Relaxed surfaces of ClLiO3 (R-3)

Miller indices refer to the conventional cell with roughly a = 4.9 Å, c = 16.9 Å. A slab's termination, or an adsorbate's site, needn't be the most stable one. Unless it was free, the lattice is the bulk crystal's, which may come from another functional.

A (01-18) slab (12 Cl, 12 Li and 36 O atoms), relaxed in r2SCAN+rVV10 with the first 22 atoms held:
60
Lattice="4.8347 0 0 0 12.5936 0 0 0 25.1843" pbc="T T F"
O 0.715 7.587 10.407
O 4.12 1.156 10.904
Cl 0 12.414 10.984
O 3.118 6.048 11.21
Li 0 3.116 11.266
O 1.416 0.081 11.465
O 1.002 4.95 11.783
Li 2.417 1.915 11.981
O 4.134 11.576 12.038
O 3.133 3.875 12.344
Cl 2.417 5.211 12.263
O 1.702 10.038 12.84
Cl 2.417 8.702 12.921
O 0.7 2.336 13.147
Li 2.417 11.998 13.203
O 3.833 8.962 13.401
O 3.419 1.238 13.72
Li 0 10.796 13.918
O 1.717 7.864 13.974
Cl 0 1.498 14.2
O 0.715 0.163 14.281
O 4.12 6.326 14.777
O 3.663 11.814 6.192
O 1.665 10.637 6.803
O 4.113 8.569 7.09
Cl 0.002 7.261 7.17
Cl 2.587 11.769 7.181
Li 4.785 10.373 7.53
O 1.391 7.543 7.651
O 4.146 6.431 8.204
Li 2.37 9.298 8.316
O 3.227 11.253 8.45
O 1.718 4.873 8.997
Cl 2.42 3.553 9.078
Li 2.426 6.791 9.366
O 0.673 9.762 9.385
O 3.815 3.808 9.556
O 3.431 8.638 9.918
Li 0.006 5.608 10.045
O 1.723 2.729 10.11
Cl 4.827 8.894 10.4
Cl 0.008 5.019 14.784
Li 4.829 8.305 15.139
O 3.112 11.183 15.074
O 1.404 5.274 15.267
O 1.02 10.105 15.628
O 4.162 4.151 15.799
Li 2.409 7.121 15.819
Cl 2.414 10.36 16.106
O 3.117 9.039 16.187
O 1.607 2.659 16.735
Li 2.464 4.614 16.868
O 0.688 7.481 16.981
O 3.443 6.369 17.534
Li 0.05 3.54 17.654
Cl 2.247 2.143 18.003
Cl 4.832 6.651 18.014
O 0.722 5.343 18.095
O 3.17 3.275 18.381
O 1.171 2.099 18.993

A (10-17) slab (10 Cl, 10 Li and 30 O atoms), relaxed in r2SCAN+rVV10 with the first 20 atoms held:
50
Lattice="4.8347 0 0 -2.4174 11.3746 0 0 0 26.0743" pbc="T T F"
O 0.7 6.785 11.319
O 1.702 1.898 11.356
Cl 0 8.121 11.479
Li 0 4.775 11.641
O 3.833 2.94 11.977
O -1.416 7.849 11.953
Li 2.417 6.014 12.289
Cl 2.417 2.667 12.451
O 1.717 4.004 12.611
O 0.715 8.891 12.574
O -0.715 5.494 13.5
O -1.717 10.381 13.463
Cl 0 0.343 13.624
Li 2.417 8.371 13.786
O 3.419 0.071 14.097
O 1.416 6.536 14.121
Li 0 9.61 14.433
Cl 0 6.264 14.595
O 0.715 1.112 14.719
O -0.7 7.6 14.756
O 0.049 1.552 6.446
O 2.131 0.461 6.757
Li 3.917 0 7.038
Cl 1.36 1.68 7.121
O 1.858 10.168 8.443
O 1.081 1.545 8.587
O 3.254 3.37 9.106
Cl 2.505 4.629 9.364
O 1.121 4.275 9.81
Cl 2.143 10.334 9.893
Li 2.172 0.673 9.991
Li 0.018 2.507 10.048
O -1.226 10.404 10.076
O 4.017 0.315 10.288
O 3.179 5.326 10.505
O 1.656 9.059 15.569
O 3.235 2.696 15.786
Li 2.399 0.504 16.026
O 1.226 3.981 15.999
Li 0.245 2.337 16.084
Cl 2.691 4.051 16.181
O -1.121 10.11 16.264
Cl 2.33 9.756 16.711
O 1.581 11.014 16.969
O 1.336 1.465 17.487
O 2.977 4.217 17.632
Cl 1.057 1.33 18.953
Li 3.335 3.01 19.036
O 0.286 2.55 19.317
O 2.369 1.458 19.628

A (0001) slab (6 Cl, 6 Li and 18 O atoms), relaxed in r2SCAN+rVV10:
30
Lattice="4.8347 0 0 -2.4174 4.187 0 0 0 29.3382" pbc="T T F"
Cl 0 0 7.14
O 1.397 0.002 7.676
O 4.135 1.209 7.676
O 1.721 2.976 7.676
Li 0 2.791 8.894
Li 2.417 1.396 8.953
O 0.696 1.213 10.173
O -1.715 2.978 10.173
O 1.019 4.184 10.173
Cl 0 0 10.714
Cl 0 2.791 12.883
O -0.695 1.578 13.423
O 1.398 2.796 13.423
O -0.704 4 13.423
Li 2.417 1.396 14.635
Li 0 0 14.704
O 0.704 1.583 15.915
O -1.398 2.786 15.915
O 0.695 4.005 15.915
Cl 0 2.791 16.456
Cl 2.417 1.396 18.624
O 1.721 0.183 19.165
O 3.816 1.399 19.165
O 1.715 2.605 19.165
Li 0 0 20.386
Li 0 2.791 20.444
O 3.117 0.187 21.662
O 1.021 1.394 21.662
O 3.114 2.606 21.662
Cl 2.417 1.396 22.199

A (10-14) slab (8 Cl, 8 Li and 24 O atoms), relaxed in r2SCAN+rVV10 with the first 14 atoms held:
40
Lattice="4.8347 0 0 0 8.0685 0 0 0 26.6589" pbc="T T F"
O 1.002 3.818 10.947
O 1.702 1.137 11.813
O 3.133 4.657 11.823
O 3.833 1.976 12.689
Li 0 3.834 12.853
Cl 2.417 1.588 13.073
O 0.7 5.858 13.076
O 1.717 2.833 13.583
Cl 0 7.104 13.586
Li 2.417 4.857 13.806
O 3.419 6.715 13.97
O 4.12 4.034 14.836
O 0.715 7.554 14.846
O 1.416 4.873 15.712
O 0.869 1.598 6.517
Li 4.426 0.398 7.479
Cl 1.61 2.016 7.725
O 2.764 1.09 7.892
O 4.408 6.812 8.419
O 0.717 1.626 8.872
Cl 4.727 6.774 9.874
Li 2.325 0.55 10.022
O 1.355 6.926 10.019
O 3.105 2.982 10.081
O 4.108 8.007 10.494
Cl 2.414 4.209 10.584
Li 4.814 1.981 10.793
Li 2.438 6.71 15.866
Cl 0.004 4.482 16.074
O 3.144 0.684 16.165
Li 0.092 0.072 16.637
O 1.062 1.765 16.64
O 4.147 5.709 16.578
Cl 2.525 1.917 16.784
O 1.7 7.065 17.787
O 2.844 1.879 18.24
O 4.488 7.601 18.767
Cl 0.807 6.675 18.934
Li 2.826 0.225 19.18
O 1.548 7.093 20.142

A (01-15) slab (8 Cl, 8 Li and 24 O atoms), relaxed in r2SCAN+rVV10 with the first 18 atoms held:
40
Lattice="4.8347 0 0 2.4174 9.0902 0 0 0 24.4236" pbc="T T F"
Li 2.417 4.779 10.393
O 1.702 2.787 10.456
O 3.419 6.682 10.507
Cl 2.417 1.499 10.819
Cl 4.835 7.038 10.921
O 3.833 1.856 11.233
Li 4.835 3.758 11.347
O 5.55 5.75 11.284
O 1.717 0.905 12.027
O 3.118 4.418 12.396
Li 4.835 1.565 13.076
O 6.537 8.663 13.139
O 1.002 3.467 13.19
Cl 2.417 7.375 13.503
Cl 2.417 3.824 13.604
O 3.833 7.732 13.917
Li 2.417 0.544 14.031
O 3.133 2.536 13.968
O 0.527 1.68 7.191
O 3.293 0.633 7.788
O 4.223 6.029 7.759
Li 4.752 8.082 7.869
O 2.895 8.457 7.881
Cl 4.731 0.785 8.135
Cl 4.898 4.737 8.123
O 1.462 5.091 8.55
Li 2.482 6.817 8.737
O 4.191 4.176 9.313
O 5.53 7.625 9.737
O 6.557 6.789 14.686
O 0.644 1.147 15.111
Li 4.77 7.597 15.687
O 3.373 0.232 15.873
Cl 4.771 0.586 16.301
Cl 4.938 4.539 16.289
O 4.357 5.957 16.543
O 1.542 4.691 16.636
Li 2.5 6.331 16.554
O 3.029 8.385 16.665
O 4.307 3.643 17.233

A (0001) slab (8 Cl, 8 Li and 24 O atoms), relaxed in r2SCAN+rVV10 with the first 12 atoms held:
40
Lattice="4.8347 0 0 -2.4174 4.187 0 0 0 35.1636" pbc="T T F"
Li 2.417 1.396 14.63
Li 0 0 14.708
O 0.715 1.57 15.936
O -1.416 2.783 15.936
O 0.7 4.022 15.936
Cl 0 2.791 16.483
Cl 2.417 1.396 18.681
O 1.717 0.165 19.227
O 3.833 1.404 19.227
O 1.702 2.617 19.227
Li 0 0 20.455
Li 0 2.791 20.534
Cl 0 0 7.136
O 1.397 0.002 7.673
O 4.135 1.209 7.673
O 1.721 2.977 7.673
Li 2.417 1.396 8.95
Li 0 2.791 8.893
O 0.696 1.213 10.172
O -1.715 2.978 10.172
O 1.019 4.184 10.172
Cl 0 0 10.713
Cl 0 2.791 12.888
O -0.694 1.578 13.429
O 1.398 2.797 13.429
O -0.704 3.999 13.429
O 3.121 0.188 21.735
O 1.019 1.39 21.735
O 3.111 2.609 21.735
Cl 2.417 1.396 22.276
Cl 0 0 24.451
O 1.398 0.003 24.992
O 4.133 1.209 24.992
O 1.721 2.974 24.992
Li 0 2.791 26.214
Li 2.417 1.396 26.271
O 0.697 1.21 27.491
O -1.717 2.978 27.491
O 1.021 4.185 27.491
Cl 0 0 28.028
